Relaxed structures from a DFT study of the 180° domain wall on (100) in tetragonal PbTi0.500Hf0.500O3

They can include metastable forms and reference structures, such as a clean host or a free molecule. Learned potentials proposed many of the starting structures, and made any amorphous part.

The alloy with the wall at one place (18 Hf, 108 O, 36 Pb and 18 Ti atoms), relaxed in r2SCAN+rVV10:
180
Lattice="8.3143 0 0 0 8.0031 0 0.0681 0.1389 36.186" pbc="T T T"
O 6.327 5.704 0.008
Pb 4.071 4.255 0.138
O 2.205 5.875 0.083
Pb 0.116 0.292 0.151
Pb 4.034 0.276 0.16
Pb 0.047 4.184 0.202
O 6.451 0.024 1.769
O 0.188 1.95 1.869
O 4.191 1.972 1.851
O 0.179 6.008 1.95
O 2.228 7.976 1.914
Hf 6.217 2.045 2.011
O 2.178 3.96 2
O 4.209 5.918 1.988
Ti 2.032 6.138 2.046
Hf 6.221 6.058 2.039
Ti 2.061 2.132 2.063
O 6.557 4.02 2.146
O 2.22 1.947 3.915
O 6.391 1.825 4.005
O 2.255 6.013 3.957
Pb 3.838 0.042 4.148
Pb 3.851 4.247 4.097
O 6.474 6.109 4.084
Pb 8.096 0.048 4.25
Pb 8.107 4.222 4.194
O 2.242 4.1 5.903
O 6.378 4.097 5.902
O 4.274 6.042 5.904
O 2.203 7.961 5.928
O 4.16 1.936 5.981
O 0.022 1.987 5.985
Hf 2.023 2.067 6.047
Hf 6.151 2.064 6.041
O 0.166 6.001 5.971
Ti 1.951 6.054 6.104
Ti 6.061 6.061 6.054
O 6.433 7.957 6.085
O 6.344 5.939 7.933
O 2.188 5.987 7.949
Pb 7.966 0.159 8.128
O 2.195 2.019 8.071
O 6.386 2.035 8.085
Pb 3.836 0.19 8.218
Pb 3.827 4.097 8.237
Pb 7.99 4.121 8.17
O 2.145 0.105 9.936
O 6.309 0.095 9.932
O 2.125 3.969 9.944
O 4.223 2 9.999
O 6.263 3.968 9.953
O 4.106 5.972 9.961
O 8.275 5.954 9.97
Hf 6.139 6.072 10.038
O 0.049 1.995 10.062
Ti 1.859 2.083 10.082
Ti 6.041 2.108 10.068
Hf 1.99 6.093 10.114
O 6.168 1.923 11.98
O 2.036 1.966 11.972
O 6.159 5.99 12.046
Pb 8.108 0.41 12.073
O 1.937 5.974 12.126
Pb 4.21 0.396 12.175
Pb 4.163 4.185 12.319
Pb 0.039 4.339 12.294
O 4.096 2.042 13.934
O 8.159 2.079 13.918
O 6.107 0.156 14.028
O 6.029 4.001 13.96
O 1.948 4.116 14.042
O 4.004 6.033 13.967
Hf 2.045 2.093 14.065
O 8.232 5.96 14.091
Ti 2.148 6.147 14.097
Hf 6.218 6.146 14.095
O 1.914 8 14.084
Ti 6.278 2.134 14.169
O 6.092 2.114 16.01
O 1.851 2.019 16.082
O 5.982 5.977 16.09
O 1.92 6.061 16.058
Pb 0.294 4.296 16.172
Pb 0.313 8.018 16.201
Pb 4.407 0.27 16.274
Pb 4.414 4.061 16.275
O 6.092 0.151 17.97
O 4.102 2.03 17.964
O 8.289 6.042 18.003
O 1.903 8.017 18.047
Hf 2.116 2.108 18.136
O 8.18 2.077 18.113
O 6.033 4.011 18.056
O 1.958 4.147 18.072
Ti 2.203 6.106 18.14
O 4.015 6.092 18.064
Hf 6.316 6.109 18.117
Ti 6.373 2.106 18.185
O 6.076 2.039 20.034
O 1.959 6.079 20.051
O 6.012 6.077 20.102
Pb 4.367 0.171 20.249
O 1.968 2.001 20.174
Pb 4.365 4.189 20.249
Pb 0.392 0.115 20.288
Pb 0.382 4.241 20.254
O 2.011 4.062 22.01
O 6.013 4.09 22.039
O 8.347 6.048 22.023
O 4.032 6.07 21.986
O 6.002 0.098 22.057
O 8.34 2.039 22.111
O 4.045 2.066 22.069
Hf 6.369 2.104 22.142
O 2.002 8.054 22.088
Ti 2.231 2.163 22.156
Ti 2.236 6.15 22.162
Hf 6.366 6.105 22.153
O 2.064 6.006 24.014
O 1.979 2.104 24.07
O 6.03 6.086 24.133
Pb 0.398 0.283 24.198
O 6.089 2.066 24.174
Pb 0.407 4.08 24.218
Pb 4.468 0.227 24.315
Pb 4.461 4.093 24.348
O 2.029 0.175 25.998
O 1.971 4.019 26.047
O 0.06 6.077 25.971
O 6.101 0.164 26.121
O 4.076 2.117 26.076
O 8.248 2.062 26.052
O 6.166 4.025 26.08
Hf 2.189 6.125 26.13
Ti 2.303 2.113 26.214
Ti 6.459 2.116 26.179
O 4.192 6.023 26.181
Hf 6.403 6.115 26.169
O 2.003 2.082 28.074
O 6.193 2.097 28.074
O 1.927 6.077 28.126
O 6.217 6.067 28.203
Pb 0.386 0.259 28.316
Pb 0.414 4.053 28.271
Pb 4.541 4.255 28.302
Pb 4.564 8.09 28.286
O 2.042 4.028 30.038
O 4.224 6.086 30.031
O 2.043 0.179 30.076
O 0.094 2.067 30.096
O 4.146 2.087 30.11
O 6.184 8.061 30.06
Ti 2.326 2.131 30.241
Hf 6.424 2.133 30.163
O 6.2 4.167 30.155
Hf 2.256 6.127 30.181
Ti 6.491 6.133 30.197
O 8.299 6.107 30.157
O 2.092 2.107 32.112
O 6.173 6.165 32.087
O 6.176 2.005 32.179
O 2.071 6.029 32.176
Pb 4.609 0.222 32.287
Pb 0.412 0.338 32.306
Pb 4.593 4.191 32.277
Pb 0.386 4.113 32.373
O 6.339 4.044 33.909
O 2.132 0.194 34.09
O 8.35 2.071 34.051
O 2.086 4.029 34.126
O 6.24 0.185 34.155
O 4.194 2.128 34.168
Ti 2.397 2.173 34.236
Ti 6.518 2.167 34.216
O 0.123 6.045 34.179
O 4.276 5.974 34.193
Hf 2.232 6.17 34.215
Hf 6.407 6.16 34.2
O 2.224 2.036 36.13
O 6.465 2.236 36.082

The alloy with the wall at one place (18 Hf, 108 O, 36 Pb and 18 Ti atoms), relaxed in r2SCAN+rVV10:
180
Lattice="8.3143 0 0 0 8.0031 0 0.0681 0.1389 36.186" pbc="T T T"
O 6.329 5.677 0.011
Pb 4.095 4.259 0.138
O 2.228 5.902 0.089
Pb 0.142 0.288 0.153
Pb 4.064 0.275 0.169
Pb 0.064 4.178 0.198
O 6.433 0.029 1.719
O 4.213 1.994 1.85
O 0.206 1.937 1.883
O 0.199 6.036 1.94
O 2.264 7.981 1.937
Hf 6.244 2.05 2.015
O 2.18 3.967 1.987
O 4.236 5.91 2.003
Ti 2.056 6.143 2.047
Hf 6.252 6.063 2.041
Ti 2.086 2.142 2.067
O 6.59 4.025 2.178
O 2.261 1.975 3.917
O 6.417 1.79 4.004
O 2.276 5.998 3.962
Pb 3.884 0.052 4.137
Pb 3.899 4.255 4.099
O 6.529 6.143 4.081
Pb 8.156 4.226 4.188
Pb 8.157 0.058 4.255
O 2.303 4.109 5.941
O 6.419 4.097 5.866
O 4.329 6.061 5.877
O 2.246 7.969 5.903
O 4.213 1.934 5.978
O 0.076 2.006 5.965
Hf 6.204 2.061 6.041
O 0.216 6.005 5.987
Hf 2.08 2.073 6.053
Ti 2 6.061 6.095
Ti 6.117 6.067 6.05
O 6.493 7.961 6.122
O 6.365 5.894 7.926
O 2.292 6.053 7.944
O 2.25 1.976 8.076
O 6.467 2.091 8.086
Pb 3.901 0.139 8.193
Pb 8.049 0.167 8.151
Pb 3.913 4.097 8.226
Pb 8.037 4.079 8.154
O 6.348 0.111 9.908
O 4.303 2.081 9.948
O 2.209 3.98 9.937
O 0.031 6.053 9.877
O 2.319 0.097 10.014
O 0.179 1.986 10.05
O 6.453 3.973 10.009
O 4.188 5.95 9.951
Hf 6.197 6.067 10.026
Ti 1.96 2.062 10.079
Ti 6.076 2.067 10.075
Hf 2.01 6.059 10.088
O 2.276 2.03 11.974
O 6.383 2.023 11.973
O 6.397 6.017 12.024
Pb 7.956 3.942 12.14
O 2.229 6.025 12.101
Pb 3.852 0.088 12.189
Pb 7.991 0.243 12.186
Pb 3.884 4.177 12.265
O 8.319 2 13.937
O 6.317 0.125 13.973
O 4.25 2.064 13.988
O 6.382 3.974 13.951
O 2.186 4.115 14.035
O 0.102 6.074 14.036
O 2.259 7.996 13.98
Hf 1.986 2.076 14.065
Ti 6.07 2.066 14.148
O 4.185 5.981 14.06
Ti 1.893 6.076 14.107
Hf 6.171 6.081 14.072
O 6.341 2.061 15.994
O 2.183 6.09 16.038
O 2.183 1.939 16.067
O 6.387 5.951 16.072
Pb 7.952 4.025 16.23
Pb 3.834 4.307 16.184
Pb 3.783 8 16.176
Pb 7.991 0.272 16.269
O 6.25 0.129 17.957
O 8.302 1.946 18.042
O 6.328 3.971 17.968
O 2.064 4.129 17.987
O 4.109 5.979 18.028
Hf 2.035 2.115 18.119
O 4.196 2.069 18.099
O 0.044 6.056 18.097
Ti 1.902 6.118 18.134
Hf 6.135 6.106 18.118
O 2.153 7.986 18.055
Ti 6.038 2.103 18.187
O 6.2 2.037 20.034
O 1.998 5.962 20.04
O 6.147 5.911 20.112
Pb 0.075 0.428 20.194
O 1.954 1.97 20.171
Pb 0.167 4.349 20.223
Pb 4.048 4.394 20.251
Pb 4.041 0.209 20.385
O 3.97 6.108 21.919
O 5.969 0.104 22.042
O 3.986 2.023 22.05
O 1.996 4.047 22.026
O 8.319 6 22.035
O 8.271 2.038 22.075
Hf 6.252 2.138 22.133
Hf 6.307 6.125 22.146
O 1.971 8.047 22.066
Ti 2.131 2.218 22.168
O 5.929 4.109 22.206
Ti 2.089 6.216 22.171
O 2.032 6.014 24.014
O 1.912 2.103 24.075
O 5.955 6.152 24.144
O 6.047 2.014 24.184
Pb 4.426 0.229 24.311
Pb 0.292 0.347 24.255
Pb 0.321 4.116 24.265
Pb 4.423 4.142 24.302
O 8.325 6.085 25.948
O 1.964 0.19 26.018
O 8.189 2.069 26.047
O 6.134 4.041 26.03
O 4.037 2.127 26.089
O 1.912 4.033 26.063
Hf 2.147 6.143 26.133
O 6.058 0.175 26.175
Ti 2.269 2.13 26.216
Ti 6.391 2.134 26.184
O 4.146 6.039 26.209
Hf 6.349 6.131 26.179
O 1.969 2.093 28.077
O 6.152 2.157 28.081
O 1.875 6.098 28.129
O 6.203 6.034 28.211
Pb 0.357 0.272 28.315
Pb 0.382 4.063 28.278
Pb 4.505 4.263 28.317
Pb 4.522 8.108 28.298
O 2.03 4.041 30.034
O 4.197 6.111 30.026
O 6.175 8.072 30.03
O 2.011 0.193 30.083
O 0.072 2.092 30.105
O 4.124 2.088 30.116
Ti 2.303 2.143 30.245
Hf 6.402 2.143 30.171
O 6.163 4.178 30.199
Hf 2.228 6.14 30.184
Ti 6.47 6.145 30.201
O 8.277 6.107 30.173
O 2.077 2.125 32.117
O 6.155 6.206 32.093
O 6.171 1.989 32.186
O 2.066 6.036 32.18
Pb 4.594 0.226 32.304
Pb 0.403 0.347 32.313
Pb 4.584 4.204 32.28
Pb 0.38 4.113 32.375
O 6.344 4.056 33.886
O 2.135 0.205 34.085
O 8.348 2.078 34.056
O 2.077 4.039 34.142
O 6.232 0.196 34.193
O 4.195 2.145 34.175
Ti 2.397 2.181 34.247
Ti 6.517 2.176 34.223
O 4.278 5.984 34.197
O 0.124 6.065 34.193
Hf 2.233 6.178 34.22
Hf 6.409 6.169 34.205
O 2.227 2.035 36.135
O 6.478 2.287 36.085

The alloy with the wall at one place (18 Hf, 108 O, 36 Pb and 18 Ti atoms), relaxed in r2SCAN+rVV10:
180
Lattice="8.3143 0 0 0 8.0031 0 0.0681 0.1389 36.186" pbc="T T T"
O 6.305 5.69 0.017
O 2.229 5.889 0.089
Pb 0.141 0.293 0.161
Pb 4.077 0.298 0.166
Pb 0.075 4.205 0.198
Pb 4.095 4.26 0.151
O 6.429 0.032 1.733
O 0.202 1.938 1.893
O 4.212 2 1.854
O 0.197 6.038 1.932
O 2.26 7.985 1.931
Hf 6.248 2.056 2.023
O 2.177 3.97 1.994
O 4.23 5.91 2.015
Hf 6.248 6.068 2.048
Ti 2.082 2.147 2.073
Ti 2.06 6.151 2.054
O 6.582 4.03 2.186
O 2.261 1.977 3.922
O 6.415 1.787 4.012
O 2.266 6.003 3.966
Pb 3.892 0.064 4.148
Pb 3.902 4.261 4.106
O 6.537 6.152 4.088
Pb 8.158 4.236 4.194
Pb 8.157 0.064 4.26
O 2.309 4.114 5.949
O 6.415 4.102 5.859
O 4.331 6.069 5.873
O 2.246 7.974 5.909
O 4.217 1.935 5.978
O 0.078 2.017 5.972
Hf 6.208 2.068 6.05
O 0.219 6.005 6.004
Hf 2.082 2.077 6.06
Ti 2.003 6.067 6.103
Ti 6.119 6.071 6.058
O 6.495 7.965 6.138
O 6.354 5.878 7.932
O 2.308 6.061 7.95
O 2.261 1.982 8.081
O 6.466 2.12 8.094
Pb 3.907 0.143 8.201
Pb 8.064 0.174 8.162
Pb 3.916 4.097 8.231
Pb 8.045 4.084 8.163
O 6.351 0.117 9.884
O 2.209 3.986 9.934
O 0.039 6.07 9.862
O 2.324 0.103 10.021
O 0.186 1.987 10.049
O 4.309 2.091 9.96
O 4.195 5.955 9.975
Hf 6.205 6.071 10.032
Ti 1.969 2.064 10.089
Ti 6.082 2.068 10.083
O 6.465 3.981 10.053
Hf 2.017 6.064 10.096
O 6.399 1.989 11.978
O 2.271 2.052 11.983
O 6.441 6.096 12.028
Pb 7.974 3.931 12.142
O 2.211 6.02 12.108
Pb 3.868 0.069 12.216
Pb 8.002 0.228 12.19
Pb 3.896 4.17 12.268
O 6.353 3.983 13.89
O 6.363 0.132 14.038
O 4.263 2.044 13.975
O 8.327 2.042 13.96
O 4.198 6.029 14.008
O 2.244 8.002 13.986
Hf 1.994 2.077 14.071
O 2.232 4.118 14.06
O 0.117 6.053 14.07
Ti 1.91 6.074 14.118
Hf 6.18 6.076 14.074
Ti 6.082 2.076 14.153
O 6.327 2.138 16.001
O 2.234 6.097 16.043
O 2.244 1.964 16.075
O 6.376 5.904 16.076
Pb 7.989 0.239 16.236
Pb 3.821 4.257 16.197
Pb 3.8 8.008 16.188
Pb 7.974 4.015 16.255
O 6.276 0.128 17.881
O 8.304 1.979 17.983
O 2.125 4.125 17.985
O 0.087 6.098 18.004
Hf 1.976 2.089 18.129
O 4.231 2.087 18.103
O 6.394 3.987 18.098
O 4.133 5.978 18.081
Ti 1.896 6.096 18.139
Hf 6.115 6.094 18.11
O 2.224 7.996 18.075
Ti 6.045 2.081 18.178
O 6.3 1.909 20.021
O 2.062 5.973 20.04
O 6.491 6.144 20.085
Pb 8.091 0.206 20.246
O 2.149 2.025 20.168
Pb 3.779 4.278 20.204
Pb 3.769 0.175 20.282
Pb 8.108 4.241 20.257
O 6.269 4.076 21.861
O 4.07 6.095 21.938
O 1.989 8.009 22
O 4.085 1.906 22.124
O 0.06 2.096 22.104
Hf 6.116 2.1 22.143
O 2.139 4.031 22.059
O 0.079 5.908 22.104
Hf 6.084 6.11 22.137
O 6.461 8.084 22.107
Ti 1.973 2.215 22.155
Ti 1.957 6.173 22.158
O 2.035 6.047 24.015
O 2.012 1.96 24.061
O 6.154 5.863 24.123
Pb 0.176 0.406 24.2
O 6.105 2.118 24.189
Pb 0.101 4.316 24.193
Pb 4.097 0.453 24.304
Pb 4.248 4.171 24.434
O 3.984 2.116 26.034
O 1.954 4.037 25.999
O 8.295 6.038 25.97
O 1.962 0.186 26.075
O 6.064 0.187 26.113
O 8.214 2.086 26.061
O 4.126 6.006 26.087
Hf 2.094 6.162 26.127
Ti 2.164 2.175 26.236
Ti 6.402 2.152 26.164
O 6.077 4.026 26.18
Hf 6.285 6.178 26.158
O 1.954 2.138 28.088
O 6.11 2.067 28.087
O 1.908 6.038 28.132
O 6.138 6.093 28.198
Pb 4.52 0.177 28.273
Pb 0.336 0.286 28.336
Pb 0.324 4.141 28.329
Pb 4.515 4.253 28.297
O 2.017 0.194 30.059
O 4.103 2.115 30.112
O 8.367 2.061 30.1
O 1.967 4.048 30.096
O 6.187 4.176 30.134
O 4.199 6.074 30.092
O 8.254 6.13 30.108
O 6.123 8.075 30.076
Hf 6.386 2.144 30.176
Ti 2.282 2.155 30.248
Hf 2.24 6.147 30.186
Ti 6.436 6.158 30.195
O 2.062 2.104 32.118
O 6.186 6.169 32.094
O 6.152 2.019 32.189
O 2.005 6.074 32.181
Pb 4.592 0.231 32.308
Pb 0.396 0.339 32.32
Pb 4.576 4.209 32.288
Pb 0.382 4.121 32.368
O 6.319 4.054 33.918
O 2.114 0.206 34.102
O 8.342 2.088 34.062
O 2.085 4.043 34.114
O 6.236 0.194 34.169
O 4.182 2.129 34.178
Ti 6.514 2.182 34.228
O 0.118 6.05 34.233
O 4.27 5.997 34.172
Hf 2.229 6.181 34.224
Hf 6.405 6.167 34.209
Ti 2.385 2.18 34.251
O 2.221 2.053 36.138
O 6.46 2.264 36.091
